Relaxed surfaces of Cd2Nb2O7 (Fd-3m)

Miller indices refer to the conventional cell with roughly a = 10.4 Å. A slab's termination, or an adsorbate's site, needn't be the most stable one. Unless it was free, the lattice is the bulk crystal's, which may come from another functional.

A (211) slab (20 Cd, 20 Nb and 70 O atoms), relaxed in r2SCAN with the first 38 atoms held:
110
Lattice="7.3468 0 0 0 17.9958 0 0 0 25.3841" pbc="T T F"
O 1.837 10.907 11.053
O 1.837 15.406 11.053
O 4.09 3.409 11.391
O 6.93 3.409 11.391
O 4.09 16.906 11.391
O 6.93 16.906 11.391
Cd 0 5.999 11.632
Cd 3.673 5.999 11.632
Nb 0 14.997 11.632
Nb 3.673 14.997 11.632
O 0.417 8.589 11.872
O 3.256 8.589 11.872
O 0.417 13.088 11.872
O 3.256 13.088 11.872
O 5.51 1.09 12.211
O 5.51 14.587 12.211
O 1.837 0.75 12.692
Cd 1.837 2.999 12.692
Nb 5.51 2.999 12.692
O 1.837 5.249 12.692
Nb 1.837 11.997 12.692
Cd 5.51 11.997 12.692
O 5.51 4.908 13.174
O 5.51 9.407 13.174
O 0.417 10.907 13.512
O 3.256 10.907 13.512
O 0.417 15.406 13.512
O 3.256 15.406 13.512
Cd 0 0 13.752
Cd 3.673 0 13.752
Nb 0 8.998 13.752
Nb 3.673 8.998 13.752
O 4.09 2.59 13.993
O 6.93 2.59 13.993
O 4.09 7.089 13.993
O 6.93 7.089 13.993
O 1.837 8.589 14.331
O 1.837 13.088 14.331
O 2.403 6.793 6.91
O 5.449 14.561 7.018
O 7.118 6.209 7.387
O 3.481 2.296 7.691
O 0.848 3.617 7.749
Cd 3.382 0.212 7.847
Nb 1.265 5.443 7.983
Nb 3.122 8.081 8.06
O 4.875 7.951 8.302
Nb 5.471 15.197 8.626
O 2.722 9.802 8.74
O 1.714 12.774 8.747
Cd 1.818 14.864 8.678
O 1.963 16.949 8.672
O 5.305 17.06 8.703
Cd 5.467 5.825 8.767
O 3.254 4.956 8.891
O 5.61 3.549 9.018
Nb 3.615 3.13 9.315
Nb 0.052 3.054 9.521
O 0.059 9.481 9.461
O 2.176 7.391 9.559
Cd 7.312 11.945 9.615
Cd 3.498 11.978 9.62
O 4.049 14.451 9.646
O 6.938 1.18 9.727
O 0.57 5.116 9.725
O 6.948 14.564 9.667
O 4.1 1.151 9.916
O 1.886 2.593 10.102
Nb 1.547 9.118 10.41
O 5.399 11.301 10.542
Nb 5.488 0.139 10.575
Cd 5.415 8.977 10.606
Cd 1.781 17.973 10.634
O 5.485 6.77 10.787
O 5.485 17.224 14.597
Cd 1.781 6.022 14.75
Nb 5.488 5.86 14.809
O 5.399 12.694 14.842
Cd 5.415 15.018 14.778
Nb 1.547 14.876 14.974
O 1.886 3.405 15.282
O 4.1 4.848 15.468
O 0.57 0.883 15.66
O 6.938 4.818 15.657
O 6.948 9.43 15.717
O 4.049 9.543 15.738
Cd 3.498 12.016 15.764
Cd 7.312 12.049 15.769
O 2.176 16.603 15.825
Nb 0.052 2.944 15.863
O 0.059 14.513 15.923
Nb 3.615 2.869 16.069
O 5.61 2.45 16.366
O 3.254 1.043 16.493
Cd 5.467 0.173 16.617
O 1.714 11.22 16.637
O 2.722 14.192 16.644
O 5.305 6.934 16.682
O 1.963 7.045 16.712
Cd 1.818 9.131 16.706
Nb 5.471 8.797 16.758
O 4.875 16.044 17.082
Nb 3.122 15.913 17.324
Nb 1.265 0.555 17.401
Cd 3.382 5.787 17.537
O 0.848 2.381 17.635
O 3.481 3.703 17.693
O 7.118 17.785 17.997
O 5.449 9.433 18.366
O 2.403 17.201 18.474

A (331) slab (20 Cd, 20 Nb and 70 O atoms), relaxed in r2SCAN with the first 44 atoms held:
110
Lattice="7.3468 0 0 3.6734 16.0119 0 0 0 26.5627" pbc="T T F"
O 1.837 1.533 11.101
Nb 3.673 0.843 11.263
Nb 7.347 0.843 11.263
Cd 5.51 8.849 11.263
Nb 9.183 8.849 11.263
O 5.51 0.153 11.426
O 3.256 7.68 11.967
O 7.764 7.68 11.967
O 5.51 13.636 12.022
O 9.183 13.062 12.157
O 4.09 2.433 12.347
O 6.93 2.433 12.347
Cd 1.837 3.792 12.455
Nb 5.51 3.792 12.455
Cd 3.673 11.798 12.455
Cd 7.347 11.798 12.455
O 4.09 5.152 12.563
O 6.93 5.152 12.563
O 5.51 10.534 12.753
O 9.183 9.96 12.888
O 4.09 15.916 12.943
O 6.93 15.916 12.943
O 5.51 7.432 13.484
Nb 3.673 6.742 13.647
Nb 7.347 6.742 13.647
Nb 5.51 14.748 13.647
Cd 9.183 14.748 13.647
O 1.837 6.052 13.81
O 5.51 3.524 14.406
O 4.09 13.579 14.351
O 6.93 13.579 14.351
O 1.837 2.95 14.541
O 3.256 8.332 14.731
O 7.764 8.332 14.731
Cd 3.673 1.685 14.839
Cd 7.347 1.685 14.839
Cd 5.51 9.691 14.839
Nb 9.183 9.691 14.839
O 3.256 11.051 14.947
O 7.764 11.051 14.947
O 5.51 0.421 15.137
O 4.09 5.803 15.327
O 6.93 5.803 15.327
O 5.51 15.859 15.272
O 3.364 6.993 7.31
O 7.656 6.993 7.31
Cd 5.51 7.09 7.618
O 1.837 1.144 7.701
Nb 1.837 7.961 7.733
O 3.118 9.581 7.69
O 7.902 9.581 7.69
Cd 0.078 -0.001 7.978
Cd 3.596 -0.001 7.978
O 5.51 14.165 8.119
O 9.183 15.121 8.184
O 4.027 4.081 8.252
O 6.993 4.081 8.252
O 5.51 10.847 8.432
O 9.183 11.765 8.626
Cd 1.837 2.968 8.834
Nb 5.51 3.224 8.948
Nb 3.606 10.939 8.875
Nb 7.415 10.939 8.875
O 4.191 1.768 9.616
O 6.829 1.768 9.616
O 1.837 7.712 9.618
O 5.51 7.096 9.865
Nb 5.51 13.863 9.897
Cd 3.663 5.789 10.01
Cd 7.357 5.789 10.01
O 4.014 12.513 9.987
O 7.006 12.513 9.987
Cd 9.183 14.003 10.073
O 4.121 15.24 10.262
O 6.9 15.24 10.262
O 1.837 4.659 10.416
O 5.51 4.231 10.547
O 3.349 9.916 10.468
O 7.672 9.916 10.468
O 9.183 13.42 15.841
Cd 1.837 4.706 15.914
Nb 3.666 12.604 16.072
Nb 7.355 12.604 16.072
Nb 5.51 4.787 16.154
O 5.51 12.011 16.29
O 5.51 8.683 16.811
O 9.183 9.335 16.803
Cd 9.183 15.357 16.936
O 3.99 3.534 17.007
O 7.03 3.534 17.007
O 3.721 0.908 17.12
O 7.299 0.908 17.12
Cd 3.671 7.477 17.115
Cd 7.349 7.477 17.115
O 1.837 6.409 17.202
O 4.098 14.331 17.221
O 6.922 14.331 17.221
Nb 5.51 15.546 17.183
O 5.51 5.851 17.613
O 3.097 11.786 17.658
O 7.923 11.786 17.658
Nb 3.599 2.292 18.291
Nb 7.421 2.292 18.291
Nb 9.183 10.341 18.377
Cd 5.51 9.998 18.57
O 1.837 0.73 18.711
O 1.837 3.149 18.697
O 5.51 2.232 18.993
O 3.403 9.677 19.163
O 7.617 9.677 19.163

A (331) slab (32 Cd, 32 Nb and 112 O atoms), relaxed in r2SCAN with the first 66 atoms held:
176
Lattice="7.3468 0 0 3.6734 16.0119 0 0 0 33.7136" pbc="T T F"
O 5.51 7.432 13.484
Nb 3.673 6.742 13.647
Nb 7.347 6.742 13.647
Nb 5.51 14.748 13.647
Cd 9.183 14.748 13.647
O 1.837 6.052 13.81
O 5.51 3.524 14.406
O 4.09 13.579 14.351
O 6.93 13.579 14.351
O 1.837 2.95 14.541
O 3.256 8.332 14.731
O 7.764 8.332 14.731
Cd 3.673 1.685 14.839
Cd 7.347 1.685 14.839
Cd 5.51 9.691 14.839
Nb 9.183 9.691 14.839
O 3.256 11.051 14.947
O 7.764 11.051 14.947
O 5.51 0.421 15.137
O 4.09 5.803 15.327
O 6.93 5.803 15.327
O 5.51 15.859 15.272
O 9.183 13.331 15.868
Cd 1.837 4.635 16.031
Nb 5.51 4.635 16.031
Nb 3.673 12.641 16.031
Nb 7.347 12.641 16.031
O 5.51 11.951 16.193
O 4.09 3.467 16.734
O 6.93 3.467 16.734
O 9.183 9.423 16.789
O 5.51 8.849 16.924
O 4.09 14.231 17.114
O 6.93 14.231 17.114
Cd 3.673 7.585 17.222
Cd 7.347 7.585 17.222
Nb 5.51 15.591 17.222
Cd 9.183 15.591 17.222
O 0.417 0.938 17.33
O 3.256 0.938 17.33
O 1.837 6.32 17.52
O 5.51 5.747 17.656
O 3.256 11.703 17.71
O 7.764 11.703 17.71
O 1.837 3.218 18.252
Nb 3.673 2.528 18.414
Nb 7.347 2.528 18.414
Cd 5.51 10.534 18.414
Nb 9.183 10.534 18.414
O 5.51 1.838 18.577
O 3.256 9.366 19.118
O 7.764 9.366 19.118
O 5.51 15.322 19.173
O 9.183 14.748 19.308
O 4.09 4.118 19.498
O 6.93 4.118 19.498
Cd 1.837 5.478 19.606
Nb 5.51 5.478 19.606
Cd 3.673 13.484 19.606
Cd 7.347 13.484 19.606
O 4.09 6.838 19.714
O 6.93 6.838 19.714
O 5.51 12.22 19.904
O 9.183 11.646 20.039
O 0.417 1.59 20.094
O 3.256 1.59 20.094
O 3.367 6.936 7.277
O 7.654 6.936 7.277
Cd 5.51 6.979 7.638
O 3.121 9.54 7.638
O 7.9 9.54 7.638
O 1.837 1.142 7.722
Nb 1.837 7.883 7.717
Cd 3.754 15.998 7.964
Cd 7.267 15.998 7.964
O 5.51 14.191 8.116
O 4.027 4.003 8.208
O 6.993 4.003 8.208
O 9.183 15.117 8.208
O 5.51 10.883 8.401
O 9.183 11.731 8.6
Cd 1.837 3.038 8.75
Nb 3.599 10.866 8.823
Nb 7.421 10.866 8.823
Nb 5.51 3.236 8.968
O 4.211 1.727 9.63
O 6.809 1.727 9.63
O 1.837 7.654 9.58
O 5.51 7.053 9.885
Nb 5.51 13.759 9.858
O 3.99 12.535 9.962
O 7.03 12.535 9.962
Cd 9.183 13.887 10.03
Cd 3.658 5.807 10.156
Cd 7.362 5.807 10.156
O 4.135 15.219 10.288
O 6.885 15.219 10.288
O 1.837 4.636 10.408
O 3.366 9.89 10.393
O 7.654 9.89 10.393
O 5.51 4.233 10.562
Nb 3.671 0.79 11.2
Nb 7.349 0.79 11.2
O 1.837 1.544 11.168
Nb 9.183 8.822 11.294
Cd 5.51 8.747 11.358
O 5.51 0.187 11.594
O 3.236 7.713 11.938
O 7.784 7.713 11.938
O 5.51 13.574 12.07
O 9.183 13.061 12.163
O 4.058 2.501 12.359
O 6.962 2.501 12.359
Cd 1.837 3.642 12.41
Cd 3.769 11.974 12.399
Cd 7.251 11.974 12.399
Nb 5.51 3.698 12.491
O 4.12 5.217 12.597
O 6.9 5.217 12.597
O 5.51 10.508 12.737
O 9.183 9.946 12.82
O 4.095 15.947 13.014
O 6.925 15.947 13.014
Cd 5.51 0.433 20.64
O 5.51 9.123 20.661
Nb 1.837 0.324 20.823
Nb 3.676 8.42 20.76
Nb 7.345 8.42 20.76
O 1.837 7.771 20.954
O 5.51 5.229 21.597
O 4.117 15.324 21.643
O 6.903 15.324 21.643
O 1.837 4.691 21.687
Cd 3.674 3.382 21.756
Cd 7.346 3.382 21.756
O 3.249 10.052 21.844
O 7.771 10.052 21.844
O 5.51 2.181 21.895
Cd 5.51 11.353 21.945
Nb 9.183 11.389 21.942
O 3.247 12.781 22.191
O 7.774 12.781 22.191
O 4.092 7.438 22.438
O 6.928 7.438 22.438
O 1.837 1.717 22.491
Cd 1.837 6.395 23.092
O 9.183 15.104 23.133
Nb 5.51 6.475 23.316
Nb 3.65 14.264 23.407
Nb 7.371 14.264 23.407
O 5.51 13.71 23.552
Cd 5.51 1.175 23.81
O 5.51 10.379 23.915
O 9.183 11.014 23.951
O 3.988 5.252 24.149
O 7.032 5.252 24.149
O 3.793 2.605 24.23
O 7.227 2.605 24.23
Cd 3.677 9.158 24.235
Cd 7.343 9.158 24.235
Nb 1.837 1.255 24.312
O 9.183 8.11 24.338
O 0.444 0.01 24.392
O 3.229 0.01 24.392
O 5.51 7.597 24.743
O 3.105 13.416 24.952
O 7.915 13.416 24.952
Nb 3.606 3.988 25.404
Nb 7.414 3.988 25.404
Nb 9.183 11.899 25.57
Cd 5.51 11.571 25.743
O 1.837 2.488 25.8
O 1.837 4.864 25.795
O 5.51 3.955 26.122
O 3.404 11.202 26.316
O 7.616 11.202 26.316

A (211) slab (32 Cd, 32 Nb and 112 O atoms), relaxed in r2SCAN with the first 60 atoms held:
176
Lattice="7.3468 0 0 0 17.9958 0 0 0 31.7466" pbc="T T F"
O 5.51 4.908 13.174
O 5.51 9.407 13.174
O 0.417 10.907 13.512
O 3.256 10.907 13.512
O 0.417 15.406 13.512
O 3.256 15.406 13.512
Cd 0 0 13.752
Cd 3.673 0 13.752
Nb 0 8.998 13.752
Nb 3.673 8.998 13.752
O 4.09 2.59 13.993
O 6.93 2.59 13.993
O 4.09 7.089 13.993
O 6.93 7.089 13.993
O 1.837 8.589 14.331
O 1.837 13.088 14.331
Cd 1.837 5.999 14.813
Nb 5.51 5.999 14.813
O 5.51 12.747 14.813
Nb 1.837 14.997 14.813
Cd 5.51 14.997 14.813
O 5.51 17.246 14.813
O 1.837 3.409 15.294
O 1.837 16.906 15.294
O 4.09 4.908 15.633
O 6.93 4.908 15.633
O 4.09 9.407 15.633
O 6.93 9.407 15.633
Nb 0 2.999 15.873
Nb 3.673 2.999 15.873
Cd 0 11.997 15.873
Cd 3.673 11.997 15.873
O 0.417 1.09 16.114
O 3.256 1.09 16.114
O 0.417 14.587 16.114
O 3.256 14.587 16.114
O 5.51 2.59 16.452
O 5.51 7.089 16.452
Nb 1.837 0 16.934
Cd 5.51 0 16.934
O 1.837 6.748 16.934
Cd 1.837 8.998 16.934
Nb 5.51 8.998 16.934
O 1.837 11.247 16.934
O 5.51 10.907 17.415
O 5.51 15.406 17.415
O 0.417 3.409 17.753
O 3.256 3.409 17.753
O 0.417 16.906 17.753
O 3.256 16.906 17.753
Cd 0 5.999 17.994
Cd 3.673 5.999 17.994
Nb 0 14.997 17.994
Nb 3.673 14.997 17.994
O 4.09 8.589 18.235
O 6.93 8.589 18.235
O 4.09 13.088 18.235
O 6.93 13.088 18.235
O 1.837 1.09 18.573
O 1.837 14.587 18.573
O 2.416 6.855 6.904
O 5.416 14.516 7.076
O 3.531 2.222 7.588
O 7.139 6.319 7.564
Cd 3.483 0.115 7.816
O 0.952 3.791 7.828
Nb 3.155 8.167 8.041
Nb 1.333 5.635 8.112
O 4.891 7.999 8.372
O 2.699 9.831 8.744
Cd 1.821 14.833 8.714
Nb 5.489 15.177 8.67
O 2.018 16.923 8.69
O 5.393 17.068 8.658
O 3.349 4.92 8.83
O 1.739 12.749 8.75
Cd 5.463 5.864 8.898
O 5.696 3.501 9.003
Nb 3.67 3.086 9.178
Nb 0.157 3.196 9.546
O 2.17 7.369 9.474
O 0.042 9.482 9.583
O 7.062 1.227 9.723
Cd 7.329 11.935 9.655
Cd 3.511 11.995 9.653
O 4.045 14.471 9.688
O 6.958 14.471 9.656
O 4.164 1.116 9.869
O 0.625 5.16 9.882
O 1.983 2.573 10.069
Nb 5.657 0.202 10.469
Nb 1.57 9.096 10.481
Cd 1.847 0.031 10.577
Cd 5.406 8.985 10.647
O 5.384 11.303 10.556
O 5.434 6.755 10.901
O 1.868 10.879 11.083
O 1.839 15.325 11.144
O 6.917 16.775 11.141
O 4.229 3.417 11.268
O 4.215 16.828 11.274
O 7.049 3.366 11.458
Nb 7.33 14.969 11.666
Nb 3.688 15.087 11.651
Cd 3.625 6.046 11.794
O 3.225 8.653 11.827
Cd 7.288 5.962 11.866
O 0.514 8.394 11.92
O 0.395 13.048 11.851
O 3.256 13.088 11.901
O 5.625 1.021 12.21
O 5.512 14.524 12.214
Nb 5.451 3.021 12.621
O 1.844 0.692 12.695
Cd 1.77 2.97 12.703
Nb 1.877 12.026 12.703
Cd 5.475 12.025 12.684
O 1.877 5.23 12.769
O 5.551 0.769 18.978
Cd 5.443 3.029 19.044
Nb 5.55 11.969 19.043
Nb 1.778 2.977 19.126
O 5.517 5.307 19.051
Cd 1.802 11.97 19.062
O 1.951 4.977 19.537
O 1.838 9.47 19.532
O 6.93 10.906 19.846
O 4.187 15.601 19.826
Cd 3.615 0.037 19.88
O 4.068 10.946 19.896
O 6.899 15.341 19.92
Cd 7.298 17.949 19.953
Nb 0.014 8.907 20.096
Nb 3.656 9.026 20.081
O 3.376 2.633 20.289
O 0.555 2.581 20.479
O 0.541 7.166 20.473
O 3.244 7.22 20.606
O 5.512 8.67 20.603
O 5.542 13.115 20.664
O 1.761 17.24 20.846
Cd 1.733 15.01 21.1
Cd 5.52 5.967 21.17
O 1.711 12.691 21.19
Nb 1.984 5.797 21.278
Nb 5.244 14.898 21.265
O 5.657 3.425 21.677
O 4.299 0.838 21.865
O 0.491 4.883 21.878
O 3.389 4.772 22.023
O 0.372 9.524 22.058
O 3.285 9.523 22.091
Cd 7.185 12 22.094
Cd 3.656 12.059 22.092
Nb 3.831 2.802 22.201
O 3.716 14.512 22.163
O 5.843 16.625 22.273
Nb 7.343 2.913 22.569
O 2.022 2.497 22.744
Cd 1.79 0.135 22.849
O 7.022 1.079 22.917
Cd 5.495 9.162 23.032
O 5.413 11.245 22.996
O 6.373 14.164 23.003
O 1.72 6.927 23.089
O 5.692 7.072 23.056
Nb 1.816 8.817 23.077
O 1.218 15.996 23.374
Nb 5.006 0.364 23.635
Nb 6.828 15.827 23.705
O 4.625 2.208 23.918
Cd 7.156 5.884 23.931
O 7.205 3.777 24.159
O 3.466 17.676 24.182
O 1.743 9.478 24.671
O 6.089 17.139 24.842
